Crystal record: SrAu4Sb2 (R-3m)

The starting structure is a guess, made by putting other elements into another crystal's structure, and relaxing or resizing it with learned potentials.

r2SCAN: meta-GGA DFT (VASP), gave the structure
PBEsol: plane-wave DFT (VASP), relaxed for itself
PET-MAD-S 1.6: machine-learned potential, relaxed for itself

Computing times, on virtual CPUs of a shared AMD EPYC server
Method | k-points | One run
r2SCAN (VASP) | 9×9×9 | not given
r2SCAN (GPAW) | 9×9×9 | 20 min on 8 CPUs
PBEsol (VASP) | 9×9×9 | not given
HSE06 (VASP) | 8×8×8 | not given
PET-MAD-S 1.6 | n/a | under 1 s on 1 CPU
One run is the wall time to compute the 7-atom cell from scratch, at fixed geometry with those k-points, plus any analysis of its bands, orbitals and charges, which differs between methods. HSE06 (VASP) takes its exact exchange from every second k-point along each axis.

A machine-learned potential finds that this structure, once disturbed, distorts and gains at least 21 meV per atom. The density of states is a broadened average over interpolated bands, and can be 20% or more from the value at the Fermi level itself.

The crystal is trigonal (R-3m). Its primitive cell in extended XYZ format, in Å:
7
Lattice="-2.3577 4.0836 0 2.3577 4.0836 0 -2.3577 -1.3612 -8.6024" pbc="T T T"
Sr 0 0 0
Sb 0 2.722 -2.143
Sb -2.358 4.084 -6.459
Au 0 2.722 -4.863
Au -2.358 4.084 -3.739
Au -2.358 1.361 -6.47
Au 0 5.445 -2.132

At 0 K, PET-MAD-S 1.6 finds it unstable, with imaginary vibration at the zone centre (down to 36i cm⁻¹).

Method | Formation energy (eV/atom) | Volume per atom (Å³) | Density of states at E_F (states/eV per atom)
r2SCAN | −0.371 | 23.66 | 0.21
PBEsol | −0.326 | 22.62 | 0.23
PET-MAD-S 1.6 | −0.339 | 23.72 | n/a

It has no band gap in r2SCAN. It has none in HSE06 either.